Relaxed structures: R-3m RbSmSe2(0001) on Pnma BaBr2(001)

8 cells of RbSmSe2(0001) on 3 of BaBr2(001), with [1-210] along [100]; the film is strained by −0.3% and −3.9% in the plane and +1.3% along its normal. The learned potential PET-MAD placed the film on the substrate, for up to three pairs of terminations. DFT then relaxed up to 6 Å on each side of the interface, with the rest of the substrate held and the rest of the film rigid, and the same atoms of each slab alone.

The interface (24 Ba, 48 Br, 24 Rb, 48 Se and 24 Sm atoms), relaxed in r2SCAN+rVV10:
168
Lattice="0 8.2412 0 -14.8176 0 0 0 0 57.6" pbc="T T F"
Br -11.117 8.108 7.291
Br -6.178 8.108 7.291
Br -1.239 8.108 7.291
Ba -13.588 6.218 8.048
Ba -8.649 6.218 8.048
Ba -3.71 6.218 8.048
Br -13.59 2.95 8.061
Br -8.65 2.95 8.061
Br -3.711 2.95 8.061
Br -11.117 5.208 9.75
Br -6.177 5.208 9.75
Br -1.238 5.208 9.75
Ba -11.126 2.001 10.028
Ba -6.186 2.001 10.028
Ba -1.247 2.001 10.028
Br -13.588 8 10.723
Br -8.649 8 10.723
Br -3.71 8 10.723
Br -13.583 3.889 12.272
Br -8.644 3.889 12.272
Br -3.704 3.889 12.272
Ba -11.113 6.171 12.788
Ba -6.174 6.171 12.788
Ba -1.235 6.171 12.788
Br -11.113 1.186 13.273
Br -6.174 1.186 13.273
Br -1.235 1.186 13.273
Br -13.583 7.056 14.658
Br -8.644 7.056 14.658
Br -3.704 7.056 14.658
Ba -13.583 2.07 15.143
Ba -8.644 2.07 15.143
Ba -3.704 2.07 15.143
Br -11.113 4.352 15.658
Br -6.174 4.352 15.658
Br -1.235 4.352 15.658
Br -11.113 0.231 17.234
Br -6.174 0.231 17.234
Br -1.235 0.231 17.234
Ba -13.583 6.19 17.749
Ba -8.644 6.19 17.749
Ba -3.704 6.19 17.749
Br -13.583 2.935 18.235
Br -8.644 2.935 18.235
Br -3.704 2.935 18.235
Br -11.113 5.306 19.619
Br -6.174 5.306 19.619
Br -1.235 5.306 19.619
Ba -11.113 2.051 20.105
Ba -6.174 2.051 20.105
Ba -1.235 2.051 20.105
Br -13.583 8.01 20.62
Br -8.644 8.01 20.62
Br -3.704 8.01 20.62
Br -3.724 3.767 21.985
Br -8.652 3.833 22.057
Br -13.442 3.783 22.167
Ba -1.14 6.154 22.624
Ba -6.198 6.074 22.678
Ba -10.999 6.194 22.7
Br -1.108 1.08 23.118
Br -6.463 0.954 23.357
Br -10.703 1.223 23.869
Br -13.514 7.264 24.423
Ba -3.722 1.857 24.587
Br -3.6 6.92 24.684
Br -8.592 6.373 24.833
Br -1.234 3.998 25.038
Br -5.955 4.038 25.227
Ba -13.517 2.109 25.356
Br -11.632 4.56 25.591
Ba -8.866 3.178 26.108
Rb -6.27 7.677 26.806
Rb -10.865 7.659 26.863
Rb -14.704 6.122 27.139
Rb -3.533 4.538 27.226
Se -12.317 2.046 28.833
Se -8.555 0.12 29.042
Se -4.912 2.08 29.014
Se -8.584 4.26 29.015
Se -1.228 0.033 29.101
Se -1.155 4.125 29.25
Se -12.287 6.155 29.227
Se -4.874 6.311 29.316
Sm -9.884 2.139 30.599
Sm -13.57 0.041 30.673
Sm -2.465 2.069 30.721
Sm -6.151 4.169 30.699
Sm -9.841 6.26 30.74
Sm -6.158 0.109 30.817
Sm -13.533 4.103 30.753
Sm -2.407 6.236 30.845
Se -11.1 0.108 32.294
Se -7.474 2.16 32.331
Se -11.071 4.151 32.325
Se -3.707 0.067 32.421
Se -14.805 2.059 32.359
Se -3.728 4.132 32.367
Se -14.753 6.211 32.377
Se -7.418 6.234 32.356
Rb -8.679 0.049 34.743
Rb -1.27 0.049 34.743
Rb -12.384 2.109 34.743
Rb -4.975 2.109 34.743
Rb -8.679 4.17 34.743
Rb -1.27 4.17 34.743
Rb -12.384 6.23 34.743
Rb -4.975 6.23 34.743
Se -13.617 0.05 37.127
Se -6.208 0.05 37.127
Se -9.913 2.11 37.127
Se -2.504 2.11 37.127
Se -13.617 4.171 37.127
Se -6.208 4.171 37.127
Se -9.913 6.231 37.127
Se -2.504 6.231 37.127
Sm -11.15 0.049 38.75
Sm -3.741 0.049 38.75
Sm -7.445 2.109 38.75
Sm -0.036 2.109 38.75
Sm -11.15 4.169 38.75
Sm -3.741 4.169 38.75
Sm -7.445 6.23 38.75
Sm -0.036 6.23 38.75
Se -8.682 0.048 40.374
Se -1.273 0.048 40.374
Se -12.387 2.108 40.374
Se -4.978 2.108 40.374
Se -8.682 4.169 40.374
Se -1.273 4.169 40.374
Se -12.387 6.229 40.374
Se -4.978 6.229 40.374
Rb -13.618 0.049 42.756
Rb -6.21 0.049 42.756
Rb -9.914 2.109 42.756
Rb -2.505 2.109 42.756
Rb -13.618 4.17 42.756
Rb -6.21 4.17 42.756
Rb -9.914 6.23 42.756
Rb -2.505 6.23 42.756
Se -11.147 0.05 45.14
Se -3.739 0.05 45.14
Se -7.443 2.11 45.14
Se -0.034 2.11 45.14
Se -11.147 4.171 45.14
Se -3.739 4.171 45.14
Se -7.443 6.231 45.14
Se -0.034 6.231 45.14
Sm -8.689 0.034 46.708
Sm -1.296 0.067 46.71
Sm -12.409 2.128 46.71
Sm -4.985 2.095 46.708
Sm -8.705 4.188 46.71
Sm -1.281 4.155 46.708
Sm -12.394 6.215 46.708
Sm -5 6.248 46.71
Se -6.236 0.035 48.267
Se -13.654 0.058 48.267
Se -9.95 2.118 48.267
Se -2.531 2.095 48.267
Se -13.645 4.155 48.267
Se -6.245 4.179 48.267
Se -9.94 6.216 48.267
Se -2.541 6.239 48.267
Rb -11.207 0.04 50.377
Rb -7.503 2.1 50.377
Rb -3.798 4.161 50.377
Rb -0.094 6.221 50.377

The strained slab of R-3m RbSmSe2(0001) alone (24 Rb, 48 Se and 24 Sm atoms), relaxed in r2SCAN+rVV10:
96
Lattice="0 8.2412 0 -14.8176 0 0 0 0 38.4" pbc="T T F"
Rb -11.006 0.007 7.527
Rb -7.302 2.067 7.527
Rb -3.596 4.127 7.527
Rb -14.71 6.188 7.527
Se -1.169 0.011 9.569
Se -4.858 2.041 9.566
Se -12.282 2.072 9.569
Se -8.578 4.132 9.569
Se -1.153 4.101 9.566
Se -12.267 6.162 9.566
Se -4.873 6.192 9.568
Se -8.562 8.222 9.566
Sm -13.543 0.014 11.194
Sm -2.41 2.039 11.195
Sm -9.838 2.074 11.195
Sm -13.523 4.099 11.196
Sm -6.134 4.134 11.194
Sm -9.819 6.16 11.195
Sm -2.429 6.194 11.194
Sm -6.114 8.22 11.195
Se -3.682 0.002 12.823
Se -14.796 2.063 12.823
Se -7.378 2.051 12.815
Se -11.091 4.123 12.824
Se -3.674 4.111 12.815
Se -14.787 6.171 12.815
Se -7.387 6.183 12.823
Se -11.083 8.232 12.815
Rb -12.359 2.057 15.192
Rb -4.95 2.057 15.192
Rb -8.655 4.117 15.192
Rb -1.246 4.117 15.192
Rb -12.359 6.178 15.192
Rb -4.95 6.178 15.192
Rb -8.655 8.238 15.192
Rb -1.246 8.238 15.192
Se -9.888 2.058 17.576
Se -2.479 2.058 17.576
Se -13.592 4.119 17.576
Se -6.184 4.119 17.576
Se -9.888 6.179 17.576
Se -2.479 6.179 17.576
Se -13.592 8.239 17.576
Se -6.184 8.239 17.576
Sm -7.421 2.057 19.198
Sm -0.012 2.057 19.198
Sm -11.125 4.117 19.198
Sm -3.716 4.117 19.198
Sm -7.421 6.178 19.198
Sm -0.012 6.178 19.198
Sm -11.125 8.238 19.198
Sm -3.716 8.238 19.198
Se -12.362 2.056 20.822
Se -4.953 2.056 20.822
Se -8.658 4.117 20.822
Se -1.249 4.117 20.822
Se -12.362 6.177 20.822
Se -4.953 6.177 20.822
Se -8.658 8.237 20.822
Se -1.249 8.237 20.822
Rb -9.89 2.057 23.205
Rb -2.481 2.057 23.205
Rb -13.594 4.117 23.205
Rb -6.185 4.117 23.205
Rb -9.89 6.178 23.205
Rb -2.481 6.178 23.205
Rb -13.594 8.238 23.205
Rb -6.185 8.238 23.205
Se -7.419 2.058 25.589
Se -0.01 2.058 25.589
Se -11.123 4.119 25.589
Se -3.714 4.119 25.589
Se -7.419 6.179 25.589
Se -0.01 6.179 25.589
Se -11.123 8.239 25.589
Se -3.714 8.239 25.589
Sm -1.271 0.015 27.159
Sm -4.96 2.042 27.157
Sm -12.385 2.075 27.159
Sm -8.68 4.136 27.159
Sm -1.256 4.103 27.157
Sm -12.369 6.163 27.157
Sm -4.976 6.196 27.159
Sm -8.665 8.223 27.157
Se -13.63 0.006 28.716
Se -2.507 2.043 28.715
Se -9.925 2.066 28.716
Se -13.62 4.103 28.715
Se -6.221 4.127 28.716
Se -9.916 6.164 28.715
Se -2.517 6.187 28.716
Se -6.211 8.224 28.715
Rb -7.478 2.048 30.826
Rb -3.774 4.109 30.826
Rb -0.069 6.169 30.826
Rb -11.183 8.229 30.826
